Relaxed surfaces of TaNbHf2C4 (I-4m2)

Miller indices refer to the conventional cell with roughly a = 4.5 Å, c = 9.1 Å. A slab's termination, or an adsorbate's site, needn't be the most stable one. Unless it was free, the lattice is the bulk crystal's, which may come from another functional.

A (001) slab (12 C, 6 Hf, 3 Nb and 3 Ta atoms), relaxed in r2SCAN with the first 8 atoms held:
24
Lattice="4.5437 0 0 0 4.5437 0 0 0 26.4209" pbc="T T F"
C 0 0 12.102
Nb 2.272 0 12.08
Hf 0 2.272 12.08
C 2.272 2.272 12.059
Ta 0 0 14.36
C 2.272 0 14.357
C 0 2.272 14.362
Hf 2.272 2.272 14.36
C 0 0 7.504
C 2.272 2.272 7.538
Hf 2.272 0 7.584
Nb 0 2.272 7.674
Hf 0 0 9.847
C 2.272 0 9.779
C 0 2.272 9.771
Ta 2.272 2.272 9.824
C 0 0 16.641
Hf 2.272 0 16.591
Nb 0 2.272 16.62
C 2.272 2.272 16.69
Ta 2.272 2.272 18.764
Hf 0 0 18.853
C 2.272 0 18.929
C 0 2.272 18.942

A (100) slab (20 C, 10 Hf, 5 Nb and 5 Ta atoms), relaxed in r2SCAN:
40
Lattice="4.5437 0 0 0 9.1172 0 0 0 24.0873" pbc="T T F"
C 2.272 0.031 7.51
C 0 2.231 7.495
C 2.272 4.538 7.524
C 0 6.881 7.48
Hf 0 4.547 7.555
Hf 2.272 6.857 7.556
Ta 0 0.016 7.691
Nb 2.272 2.256 7.68
C 0 0 9.745
C 2.272 2.296 9.732
C 0 4.562 9.731
C 2.272 6.817 9.732
Hf 0 2.317 9.832
Ta 2.272 4.597 9.824
Nb 0 6.801 9.848
Hf 2.272 9.079 9.835
Ta 0 0.008 12.044
C 2.272 0.003 12.044
C 0 2.253 12.044
Nb 2.272 2.278 12.044
Hf 0 4.559 12.044
C 2.272 4.563 12.044
Hf 2.272 6.828 12.044
C 0 6.851 12.044
Nb 0 6.801 14.24
C 0 0 14.342
Hf 0 2.317 14.256
Ta 2.272 4.597 14.263
Hf 2.272 9.079 14.252
C 2.272 2.296 14.355
C 0 4.562 14.357
C 2.272 6.817 14.356
Ta 0 0.016 16.397
Nb 2.272 2.256 16.408
Hf 0 4.547 16.532
Hf 2.272 6.857 16.531
C 2.272 0.031 16.577
C 0 2.231 16.592
C 2.272 4.538 16.563
C 0 6.881 16.607
